Relaxed crystal structures

CsCdSbTe3 (Cmcm), relaxed in r2SCAN:
{"group": "Cmcm", "cell": {"a": 4.572, "b": 16.956, "c": 11.808}, "sites": [["Cs", "4c", 0, 0.7466, 0.25], ["Sb", "4a", 0, 0, 0], ["Cd", "4c", 0, 0.4564, 0.25], ["Te", "8f", 0, 0.3774, 0.0412], ["Te", "4c", 0, 0.0591, 0.25]]}

CsHgSbTe3 (P21/m), relaxed in r2SCAN:
{"group": "P2_1/m", "cell": {"a": 9.922, "b": 4.579, "c": 11.163, "beta": 109}, "sites": [["Cs", "2e", 0.2135, 0.25, 0.2653], ["Hg", "2e", 0.0854, 0.25, 0.6261], ["Sb", "2e", 0.6708, 0.25, 0.1199], ["Te", "2e", 0.1227, 0.25, 0.889], ["Te", "2e", 0.5349, 0.25, 0.853], ["Te", "2e", 0.7856, 0.25, 0.45]]}

CsHgSbTe3 (Cc), relaxed in r2SCAN:
{"group": "Cc", "cell": {"a": 4.666, "b": 16.639, "c": 12.014, "beta": 89.16}, "sites": [["Cs", "4a", 0, 0.7467, 0.25], ["Sb", "4a", 0.0637, 0.0061, 0.0086], ["Hg", "4a", 0.0345, 0.448, 0.2541], ["Te", "4a", -0.0237, 0.3769, 0.0418], ["Te", "4a", -0.0149, 0.3707, 0.4601], ["Te", "4a", 0.0144, 0.0561, 0.2381]]}

CsHgSbTe3 (P21/c), relaxed in r2SCAN:
{"group": "P2_1/c", "cell": {"a": 8.719, "b": 11.997, "c": 9.415, "beta": 105.6}, "sites": [["Cs", "4e", 0.4949, 0.2547, 0.6231], ["Hg", "4e", 0.9069, 0.2506, 0.9766], ["Sb", "4e", 0.9429, -0.0043, 0.7348], ["Te", "4e", 0.7415, 0.0455, 0.9195], ["Te", "4e", 0.7416, 0.0445, 0.4505], ["Te", "4e", 0.1182, 0.2625, 0.7792]]}

BaAuSbTe3 (P21/c), relaxed in r2SCAN:
{"group": "P2_1/c", "cell": {"a": 7.626, "b": 11.786, "c": 9.314, "beta": 107.46}, "sites": [["Ba", "4e", 0.5084, 0.2483, 0.6276], ["Au", "4e", 0.8983, 0.2467, 0.9799], ["Sb", "4e", 0.9453, -0.0083, 0.7349], ["Te", "4e", 0.7054, 0.0458, 0.9134], ["Te", "4e", 0.7152, 0.049, 0.4395], ["Te", "4e", 0.1386, 0.2558, 0.7865]]}

KHgSbTe3 (P21/c), relaxed in r2SCAN:
{"group": "P2_1/c", "cell": {"a": 8.143, "b": 11.906, "c": 9.288, "beta": 106.43}, "sites": [["K", "4e", 0.4991, 0.2448, 0.6256], ["Hg", "4e", 0.9083, 0.2488, 0.9782], ["Sb", "4e", 0.9369, -0.0051, 0.7334], ["Te", "4e", 0.7191, 0.0463, 0.9165], ["Te", "4e", 0.7211, 0.049, 0.4434], ["Te", "4e", 0.1399, 0.261, 0.7856]]}

CsHgSbTe3 (Pmn21), relaxed in r2SCAN:
{"group": "Pmn2_1", "cell": {"a": 9.517, "b": 9.979, "c": 10.903}, "sites": [["Cs", "2a", 0, 0.1101, 0.96], ["Cs", "2a", 0, 0.4103, 0.7188], ["Sb", "2a", 0, 0.9415, 0.5869], ["Sb", "2a", 0, 0.5046, 0.1684], ["Hg", "4b", 0.239, 0.2729, 0.4443], ["Te", "2a", 0, 0.2502, 0.2854], ["Te", "2a", 0, 0.7764, 0.797], ["Te", "4b", 0.2337, 0.0995, 0.6498], ["Te", "4b", 0.2762, 0.5492, 0.5104]]}

CsHgSbTe3 (Pbca), relaxed in r2SCAN:
{"group": "Pbca", "cell": {"a": 16.791, "b": 11.997, "c": 9.419}, "sites": [["Cs", "8c", 0.4974, 0.2544, 0.6249], ["Hg", "8c", 0.7036, 0.2508, 0.8751], ["Sb", "8c", 0.7213, -0.0044, 0.6252], ["Te", "8c", 0.6208, 0.0455, 0.86], ["Te", "8c", 0.6208, 0.0446, 0.3909], ["Te", "8c", 0.8091, 0.2624, 0.6252]]}

KHgSbTe3 (Pmn21), relaxed in r2SCAN:
{"group": "Pmn2_1", "cell": {"a": 9.3, "b": 9.713, "c": 10.376}, "sites": [["K", "2a", 0, 0.083, 0.975], ["K", "2a", 0, 0.4173, 0.7228], ["Sb", "2a", 0, 0.9474, 0.5931], ["Sb", "2a", 0, 0.496, 0.1738], ["Hg", "4b", 0.2355, 0.2763, 0.4553], ["Te", "2a", 0, 0.2318, 0.2865], ["Te", "2a", 0, 0.7667, 0.8042], ["Te", "4b", 0.2343, 0.1067, 0.6754], ["Te", "4b", 0.2696, 0.5625, 0.5098]]}

KNaHg2Sb2Te6 (Pmn21), relaxed in r2SCANh:
{"group": "Pmn2_1", "cell": {"a": 9.191, "b": 8.887, "c": 11.252}, "sites": [["Na", "2a", 0, 0.0716, 0.975], ["K", "2a", 0, 0.4318, 0.6847], ["Sb", "2a", 0, 0.9317, 0.5525], ["Sb", "2a", 0, 0.4943, 0.1034], ["Hg", "4b", 0.2266, 0.2937, 0.3964], ["Te", "2a", 0, 0.2291, 0.2389], ["Te", "2a", 0, 0.813, 0.7828], ["Te", "4b", 0.2364, 0.12, 0.604], ["Te", "4b", 0.2689, 0.5996, 0.4612]]}

K2Hg2Sb2Te5Se (Pmn21), relaxed in r2SCANh:
{"group": "Pmn2_1", "cell": {"a": 9.21, "b": 9.637, "c": 10.129}, "sites": [["K", "2a", 0, 0.0912, 0.98], ["K", "2a", 0, 0.4175, 0.7186], ["Sb", "2a", 0, 0.9431, 0.5787], ["Sb", "2a", 0, 0.4912, 0.1722], ["Hg", "4b", 0.2316, 0.2805, 0.446], ["Se", "2a", 0, 0.2482, 0.2831], ["Te", "2a", 0, 0.7695, 0.7985], ["Te", "4b", 0.2323, 0.1051, 0.6657], ["Te", "4b", 0.2676, 0.5673, 0.5043]]}

K2Hg2Sb2Te5S (Pmn21), relaxed in r2SCANh:
{"group": "Pmn2_1", "cell": {"a": 9.187, "b": 9.612, "c": 10.007}, "sites": [["K", "2a", 0, 0.0968, 0.982], ["K", "2a", 0, 0.4201, 0.7134], ["Sb", "2a", 0, 0.9412, 0.5674], ["Sb", "2a", 0, 0.4902, 0.1673], ["Hg", "4b", 0.2273, 0.2841, 0.4358], ["S", "2a", 0, 0.2616, 0.2777], ["Te", "2a", 0, 0.7744, 0.7943], ["Te", "4b", 0.2304, 0.1062, 0.6559], ["Te", "4b", 0.2664, 0.5708, 0.4979]]}

K2Hg2Sb2Te5Se (Pmn21), relaxed in r2SCAN:
{"group": "Pmn2_1", "cell": {"a": 9.229, "b": 9.658, "c": 10.129}, "sites": [["K", "2a", 0, 0.0905, 0.98], ["K", "2a", 0, 0.4165, 0.7179], ["Sb", "2a", 0, 0.9437, 0.5784], ["Sb", "2a", 0, 0.4906, 0.1724], ["Hg", "4b", 0.2322, 0.2807, 0.4465], ["Se", "2a", 0, 0.2472, 0.2833], ["Te", "2a", 0, 0.7682, 0.7979], ["Te", "4b", 0.2331, 0.1048, 0.6669], ["Te", "4b", 0.2671, 0.5684, 0.504]]}

RbKHg2Sb2Te5Se (Pmn21), relaxed in r2SCANh:
{"group": "Pmn2_1", "cell": {"a": 9.296, "b": 9.58, "c": 10.377}, "sites": [["K", "2a", 0, 0.0981, 0.98], ["Rb", "2a", 0, 0.4174, 0.7182], ["Sb", "2a", 0, 0.9373, 0.5767], ["Sb", "2a", 0, 0.4936, 0.1669], ["Hg", "4b", 0.2299, 0.2831, 0.4407], ["Se", "2a", 0, 0.2526, 0.2815], ["Te", "2a", 0, 0.7819, 0.8036], ["Te", "4b", 0.232, 0.1031, 0.6532], ["Te", "4b", 0.2695, 0.5702, 0.5048]]}

RbK3Hg4Sb4Te10Se2 (Pm), relaxed in r2SCANh:
{"group": "Pm", "cell": {"a": 9.612, "b": 9.251, "c": 10.246, "beta": 90.05}, "sites": [["Rb", "1a", 0.4169, 0, 0.7191], ["K", "1b", 0.5824, 0.5, 0.2181], ["K", "1a", 0.095, 0, 0.9829], ["K", "1b", 0.906, 0.5, 0.4761], ["Sb", "1a", 0.9381, 0, 0.5781], ["Sb", "1b", 0.0578, 0.5, 0.0775], ["Sb", "1a", 0.4925, 0, 0.1734], ["Sb", "1b", 0.5082, 0.5, 0.6668], ["Hg", "2c", 0.2799, 0.2328, 0.4435], ["Hg", "2c", 0.7158, 0.2711, 0.9434], ["Se", "1a", 0.2497, 0, 0.284], ["Se", "1b", 0.7497, 0.5, 0.7812], ["Te", "1a", 0.779, 0, 0.8049], ["Te", "1b", 0.2286, 0.5, 0.2975], ["Te", "2c", 0.1017, 0.2333, 0.6588], ["Te", "2c", 0.8935, 0.269, 0.1605], ["Te", "2c", 0.5688, 0.2701, 0.5001], ["Te", "2c", 0.4312, 0.2329, 0.0097]]}

RbK3Hg4Sb4Te10Se2 (Pm), relaxed in r2SCAN:
{"group": "Pm", "cell": {"a": 9.632, "b": 9.266, "c": 10.253, "beta": 90.06}, "sites": [["Rb", "1a", 0.4164, 0, 0.7187], ["K", "1b", 0.5828, 0.5, 0.2177], ["K", "1a", 0.0945, 0, 0.9829], ["K", "1b", 0.9065, 0.5, 0.4763], ["Sb", "1a", 0.9391, 0, 0.5783], ["Sb", "1b", 0.057, 0.5, 0.0775], ["Sb", "1a", 0.4918, 0, 0.1734], ["Sb", "1b", 0.5085, 0.5, 0.6665], ["Hg", "2c", 0.2798, 0.2332, 0.4443], ["Hg", "2c", 0.7157, 0.2709, 0.9441], ["Se", "1a", 0.2486, 0, 0.2842], ["Se", "1b", 0.7504, 0.5, 0.7811], ["Te", "1a", 0.7781, 0, 0.8047], ["Te", "1b", 0.2293, 0.5, 0.2974], ["Te", "2c", 0.1017, 0.2342, 0.6605], ["Te", "2c", 0.8936, 0.2681, 0.1617], ["Te", "2c", 0.5697, 0.2693, 0.4996], ["Te", "2c", 0.43, 0.2336, 0.0095]]}

RbK3Hg4Sb4Te10Se2 (P1), relaxed in r2SCAN:
{"group": "P1", "cell": {"a": 8.142, "b": 11.872, "c": 9.302, "alpha": 90.6, "beta": 106.95, "gamma": 90.88}, "sites": [["Rb", "1a", 0.5065, 0.2467, 0.6278], ["K", "1a", 0.4916, 0.7744, 0.8786], ["K", "1a", 0.4926, 0.7637, 0.3688], ["K", "1a", 0.5062, 0.2273, 0.1209], ["Hg", "1a", 0.9083, 0.2509, 0.9749], ["Hg", "1a", 0.0832, 0.7543, 0.5257], ["Hg", "1a", 0.0856, 0.7503, 0.0242], ["Hg", "1a", 0.9163, 0.2476, 0.473], ["Sb", "1a", 0.9311, 0.9982, 0.7404], ["Sb", "1a", 0.0644, 0.4982, 0.7666], ["Sb", "1a", 0.0684, 0.0022, 0.2587], ["Sb", "1a", 0.9361, 0.5046, 0.2343], ["Se", "1a", 0.7344, 0.052, 0.9055], ["Te", "1a", 0.2799, 0.5562, 0.5876], ["Se", "1a", 0.2664, 0.9469, 0.095], ["Te", "1a", 0.7207, 0.4463, 0.4127], ["Te", "1a", 0.7255, 0.0437, 0.4453], ["Te", "1a", 0.2843, 0.5568, 0.0566], ["Te", "1a", 0.279, 0.9552, 0.5516], ["Te", "1a", 0.7147, 0.4464, 0.9457], ["Te", "1a", 0.1401, 0.2648, 0.7853], ["Te", "1a", 0.8531, 0.7629, 0.7183], ["Te", "1a", 0.8546, 0.737, 0.2155], ["Te", "1a", 0.1433, 0.2382, 0.278]]}
